Relaxed crystal structures

Hg2CdTe2S (P3m1), relaxed in r2SCAN+rVV10:
{"group": "P3m1", "cell": {"a": 4.457, "c": 10.937}, "sites": [["Cd", "1a", 0, 0, 0], ["Te", "1a", 0, 0, 0.2593], ["Hg", "1b", "1/3", "2/3", 0.3575], ["Te", "1b", "1/3", "2/3", 0.6132], ["Hg", "1c", "2/3", "1/3", 0.7109], ["S", "1c", "2/3", "1/3", 0.9452]]}
